Relaxed structures: Ir(111) on NaTaO3(001) (orthorhombic perovskite structure)

The metal film is strained to fit the substrate, and the learned potential PET-MAD placed it. DFT then relaxed the substrate's upper half and the film's two nearest planes, with the rest of the film rigid.

The interface (80 Ir, 24 Na, 72 O and 24 Ta atoms), relaxed in r2SCAN+rVV10:
200
Lattice="5.5038 7.7425 0 -11.0076 7.7425 0 0 0 29.9019" pbc="T T F"
O -3.833 3.806 5.5
O 1.671 3.806 5.5
O -9.337 7.81 5.5
O -3.833 7.81 5.5
O 1.671 7.81 5.5
O -3.833 11.549 5.5
Na -8.124 5.808 6.002
Na -2.62 5.808 6.002
Na 2.884 5.808 6.002
O -5.712 5.808 6.092
O -0.208 5.808 6.092
O -5.712 13.551 6.092
Na -2.622 1.936 6.284
Na -8.126 9.679 6.284
Na -2.622 9.679 6.284
O -0.23 1.937 6.453
Ta -5.284 3.908 6.546
Ta 0.219 3.908 6.546
Ta -10.788 7.707 6.546
Ta -5.285 7.707 6.546
Ta 0.219 7.708 6.546
O -5.733 9.679 6.453
O -0.23 9.679 6.453
Ta -5.284 11.651 6.546
O -1.692 4.049 7.518
O -7.195 7.566 7.518
O -1.692 7.566 7.518
O 3.812 7.567 7.518
O -7.195 11.791 7.518
O -1.692 11.791 7.518
O -4.457 4.083 8.182
O 1.047 4.083 8.182
O -9.961 7.533 8.182
O -4.457 7.533 8.182
O 1.047 7.533 8.182
O -4.457 11.825 8.182
O -8.395 9.679 8.829
O -2.891 9.679 8.829
O 2.613 9.679 8.829
Ta -2.607 3.856 9.145
Ta -8.111 7.759 9.145
Ta -2.607 7.759 9.145
Ta 2.897 7.759 9.145
Ta -8.111 11.598 9.145
Ta -2.607 11.598 9.145
Na 0.255 1.936 9.333
Na -5.513 5.808 9.321
Na -0.009 5.808 9.321
Na -5.249 9.679 9.333
Na 0.255 9.679 9.333
Na -5.513 13.55 9.321
O -8.199 5.807 9.508
O -2.695 5.807 9.508
O 2.808 5.807 9.508
O -1.162 3.581 10.346
O -6.665 8.032 10.346
O -1.162 8.032 10.346
O 4.342 8.032 10.346
O -6.665 11.324 10.346
O -1.162 11.324 10.346
O -3.907 3.664 10.829
O 1.609 3.65 10.839
O -3.912 7.942 10.826
O 1.595 7.94 10.84
O -9.391 7.97 10.842
O -3.897 11.402 10.815
O -5.581 5.804 11.637
O -0.064 5.794 11.634
O -5.52 13.561 11.641
Na -2.509 1.928 11.8
Na -2.722 5.825 11.839
Na 2.807 5.768 11.81
Na -8.199 5.864 11.91
Na -8.023 9.675 11.914
Na -2.57 9.672 11.874
Ta -5.412 3.865 11.965
Ta 0.134 3.861 12.006
Ta -5.411 7.747 12.005
Ta 0.084 7.74 11.969
Ta -10.85 7.756 12.021
Ta -5.374 11.621 11.98
O -0.106 1.931 12.291
O -5.541 9.691 12.275
O -0.07 9.672 12.269
O -1.714 3.997 12.959
O 3.804 7.529 12.98
O -1.744 7.632 12.972
O -7.186 7.661 13.044
O -1.727 11.72 12.95
O -7.205 11.759 12.992
O -4.534 4.131 13.645
O 1.052 4.072 13.645
O -4.46 7.474 13.624
O -4.444 11.873 13.617
O 0.926 7.44 13.654
O -9.927 7.576 13.659
O 2.344 9.635 14.229
Ta -2.715 3.84 14.499
Ta 2.761 7.736 14.482
O -3.06 9.687 14.453
Ta -2.655 7.744 14.591
O -8.503 9.724 14.572
Ta -8.053 11.644 14.649
Ta -2.605 11.628 14.582
Na 0.106 9.66 14.696
Na -5.282 9.808 14.673
Na 0.157 1.905 14.774
O -8.135 5.828 14.813
O -2.64 5.773 14.822
Ta -8.028 7.807 14.756
O 2.659 5.799 14.926
Na -5.356 13.589 14.933
Na 0.002 5.75 14.985
Na -5.414 5.822 14.991
O -1.171 8.076 15.647
O -6.416 8.18 15.591
O -1.106 11.307 15.616
O -6.447 11.533 15.586
O -1.416 3.304 15.698
O 4.092 8.038 15.729
Ir -8.605 7.576 17.649
Ir -6.117 8.685 17.639
Ir -5.831 11.466 17.622
Ir -1.907 2.985 17.691
Ir 0.561 4.134 17.739
Ir -4.138 4.508 17.7
Ir 2.969 5.268 17.738
Ir 0.819 6.82 17.749
Ir -3.876 7.192 17.669
Ir 3.317 7.973 17.679
Ir -1.383 8.338 17.679
Ir 1.096 9.531 17.723
Ir -3.632 9.909 17.681
Ir -8.335 10.304 17.718
Ir -1.107 11.097 17.668
Ir -3.352 12.621 17.685
Ir 0.284 1.388 17.789
Ir -1.679 5.661 17.765
Ir -6.362 6.027 17.778
Ir -5.5 14.172 17.782
Ir -4.54 8.629 19.844
Ir -2.049 9.794 19.838
Ir -6.719 10.165 19.847
Ir -4.269 11.328 19.822
Ir -0.394 2.821 19.899
Ir 2.097 3.982 19.904
Ir -2.596 4.364 19.904
Ir -0.123 5.539 19.901
Ir -4.799 5.917 19.896
Ir 2.378 6.727 19.89
Ir -2.324 7.103 19.893
Ir -7.007 7.47 19.898
Ir 4.839 7.858 19.921
Ir 0.151 8.259 19.878
Ir -9.191 9.012 19.922
Ir 2.653 9.418 19.855
Ir 0.422 10.948 19.86
Ir -1.774 12.485 19.897
Ir -6.445 12.885 19.886
Ir -3.963 14.035 19.918
Ir -1.309 1.541 22.068
Ir 1.167 2.702 22.068
Ir -3.511 3.089 22.068
Ir -1.034 4.251 22.068
Ir -5.712 4.638 22.068
Ir 1.443 5.412 22.068
Ir -3.236 5.799 22.068
Ir -7.914 6.186 22.068
Ir 3.919 6.574 22.068
Ir -0.759 6.961 22.068
Ir -5.437 7.348 22.068
Ir -10.115 7.735 22.068
Ir 1.718 8.122 22.068
Ir -2.96 8.509 22.068
Ir -7.639 8.896 22.068
Ir -0.484 9.671 22.068
Ir -5.162 10.058 22.068
Ir -2.685 11.219 22.068
Ir -7.363 11.606 22.068
Ir -4.887 12.768 22.068
Ir 0.25 1.412 24.282
Ir -1.951 2.96 24.282
Ir 0.525 4.122 24.282
Ir -4.153 4.509 24.282
Ir 3.002 5.283 24.282
Ir -1.676 5.67 24.282
Ir -6.354 6.057 24.282
Ir 0.801 6.832 24.282
Ir -3.878 7.219 24.282
Ir -8.556 7.606 24.282
Ir 3.277 7.993 24.282
Ir -1.401 8.38 24.282
Ir -6.079 8.767 24.282
Ir 1.076 9.542 24.282
Ir -3.603 9.929 24.282
Ir -8.281 10.316 24.282
Ir -1.126 11.09 24.282
Ir -5.804 11.477 24.282
Ir -3.327 12.639 24.282
Ir -5.529 14.187 24.282

The substrate's slab alone (24 Na, 72 O and 24 Ta atoms), relaxed in r2SCAN+rVV10:
120
Lattice="5.5038 7.7425 0 -11.0076 7.7425 0 0 0 29.9019" pbc="T T F"
O -3.833 3.806 5.5
O 1.671 3.806 5.5
O -9.337 7.81 5.5
O -3.833 7.81 5.5
O 1.671 7.81 5.5
O -3.833 11.549 5.5
Na -8.124 5.808 6.002
Na -2.62 5.808 6.002
Na 2.884 5.808 6.002
O -5.712 5.808 6.092
O -0.208 5.808 6.092
O -5.712 13.551 6.092
Na -2.622 1.936 6.284
Na -8.126 9.679 6.284
Na -2.622 9.679 6.284
O -0.23 1.937 6.453
Ta -5.284 3.908 6.546
Ta 0.219 3.908 6.546
Ta -10.788 7.707 6.546
Ta -5.285 7.707 6.546
Ta 0.219 7.708 6.546
O -5.733 9.679 6.453
O -0.23 9.679 6.453
Ta -5.284 11.651 6.546
O -1.692 4.049 7.518
O -7.195 7.566 7.518
O -1.692 7.566 7.518
O 3.812 7.567 7.518
O -7.195 11.791 7.518
O -1.692 11.791 7.518
O -4.457 4.083 8.182
O 1.047 4.083 8.182
O -9.961 7.533 8.182
O -4.457 7.533 8.182
O 1.047 7.533 8.182
O -4.457 11.825 8.182
O -8.395 9.679 8.829
O -2.891 9.679 8.829
O 2.613 9.679 8.829
Ta -2.607 3.856 9.145
Ta -8.111 7.759 9.145
Ta -2.607 7.759 9.145
Ta 2.897 7.759 9.145
Ta -8.111 11.598 9.145
Ta -2.607 11.598 9.145
Na 0.255 1.936 9.333
Na -5.513 5.808 9.321
Na -0.009 5.808 9.321
Na -5.249 9.679 9.333
Na 0.255 9.679 9.333
Na -5.513 13.55 9.321
O -8.199 5.807 9.508
O -2.695 5.807 9.508
O 2.808 5.807 9.508
O -1.162 3.581 10.346
O -6.665 8.032 10.346
O -1.162 8.032 10.346
O 4.342 8.032 10.346
O -6.665 11.324 10.346
O -1.162 11.324 10.346
O -3.894 3.636 10.83
O 1.609 3.636 10.83
O -9.398 7.978 10.83
O -3.895 7.978 10.83
O 1.609 7.978 10.83
O -3.894 11.378 10.83
O -5.5 5.806 11.639
O 0.004 5.807 11.639
O -5.5 13.549 11.639
Na -2.504 1.935 11.806
Na -8.25 5.806 11.805
Na -2.746 5.806 11.805
Na 2.758 5.806 11.805
Na -8.008 9.678 11.806
Na -2.504 9.678 11.806
Ta -5.37 3.861 12.004
Ta 0.134 3.861 12.004
Ta -10.873 7.751 12.004
Ta -5.369 7.751 12.004
Ta 0.135 7.751 12.004
Ta -5.37 11.603 12.004
O -0.132 1.935 12.289
O -5.636 9.677 12.289
O -0.132 9.677 12.289
O -1.725 4.06 12.96
O -7.229 7.552 12.96
O -1.725 7.552 12.96
O 3.779 7.552 12.96
O -7.229 11.802 12.96
O -1.725 11.802 12.96
O -4.473 4.051 13.641
O 1.031 4.051 13.641
O -9.977 7.561 13.641
O -4.473 7.562 13.641
O 1.031 7.562 13.641
O -4.473 11.793 13.641
Ta -2.555 3.904 14.597
Ta -8.059 7.708 14.597
Ta -2.555 7.708 14.597
Ta 2.949 7.708 14.597
Ta -8.059 11.646 14.597
Ta -2.555 11.646 14.597
O -8.513 9.677 14.695
O -3.009 9.677 14.695
O 2.494 9.677 14.695
Na 0.106 1.935 14.867
Na -5.398 9.677 14.867
Na 0.106 9.677 14.867
O -2.974 5.806 15.042
O 2.53 5.806 15.042
O -2.974 13.548 15.042
Na -5.396 5.806 15.151
Na 0.108 5.806 15.151
Na -5.396 13.548 15.151
O -1.109 3.802 15.649
O -6.613 7.81 15.649
O -1.109 7.81 15.649
O 4.395 7.81 15.649
O -6.613 11.545 15.649
O -1.109 11.545 15.649

The strained film alone (80 Ir atoms), relaxed in r2SCAN+rVV10:
80
Lattice="5.5038 7.7425 0 -11.0076 7.7425 0 0 0 29.9019" pbc="T T F"
Ir 0.717 1.679 17.959
Ir -1.485 3.227 17.959
Ir 0.992 4.388 17.959
Ir -3.686 4.776 17.959
Ir 3.469 5.55 17.959
Ir -1.21 5.937 17.959
Ir -5.888 6.324 17.959
Ir 1.267 7.098 17.959
Ir -3.411 7.485 17.959
Ir -8.089 7.873 17.959
Ir 3.744 8.26 17.959
Ir -0.935 8.647 17.959
Ir -5.613 9.034 17.959
Ir 1.542 9.808 17.959
Ir -3.136 10.195 17.959
Ir -7.814 10.582 17.959
Ir -0.659 11.357 17.959
Ir -5.338 11.744 17.959
Ir -2.861 12.905 17.959
Ir -5.062 14.454 17.959
Ir -0.198 0.399 20.134
Ir -2.4 1.948 20.134
Ir 0.077 3.109 20.134
Ir -4.601 3.496 20.134
Ir 2.554 4.27 20.134
Ir -2.125 4.658 20.134
Ir -6.803 5.045 20.134
Ir 0.352 5.819 20.134
Ir -4.326 6.206 20.134
Ir -9.004 6.593 20.134
Ir 2.829 6.98 20.134
Ir -1.849 7.367 20.134
Ir -6.528 7.755 20.134
Ir 0.627 8.529 20.134
Ir -4.051 8.916 20.134
Ir -8.729 9.303 20.134
Ir -1.574 10.077 20.134
Ir -6.252 10.464 20.134
Ir -3.776 11.626 20.134
Ir -5.977 13.174 20.134
Ir -0.839 1.828 22.309
Ir 1.638 2.99 22.309
Ir -3.04 3.377 22.309
Ir -0.563 4.538 22.309
Ir -5.242 4.925 22.309
Ir 1.913 5.7 22.309
Ir -2.765 6.087 22.309
Ir -7.443 6.474 22.309
Ir 4.39 6.861 22.309
Ir -0.288 7.248 22.309
Ir -4.966 7.635 22.309
Ir -9.645 8.022 22.309
Ir 2.189 8.409 22.309
Ir -2.49 8.797 22.309
Ir -7.168 9.184 22.309
Ir -0.013 9.958 22.309
Ir -4.691 10.345 22.309
Ir -2.215 11.506 22.309
Ir -6.893 11.893 22.309
Ir -4.416 13.055 22.309
Ir 0.721 1.699 24.523
Ir -1.481 3.248 24.523
Ir 0.996 4.409 24.523
Ir -3.682 4.796 24.523
Ir 3.473 5.57 24.523
Ir -1.206 5.958 24.523
Ir -5.884 6.345 24.523
Ir 1.271 7.119 24.523
Ir -3.407 7.506 24.523
Ir -8.085 7.893 24.523
Ir 3.748 8.28 24.523
Ir -0.93 8.667 24.523
Ir -5.609 9.055 24.523
Ir 1.546 9.829 24.523
Ir -3.132 10.216 24.523
Ir -7.81 10.603 24.523
Ir -0.655 11.377 24.523
Ir -5.333 11.764 24.523
Ir -2.857 12.926 24.523
Ir -5.058 14.474 24.523
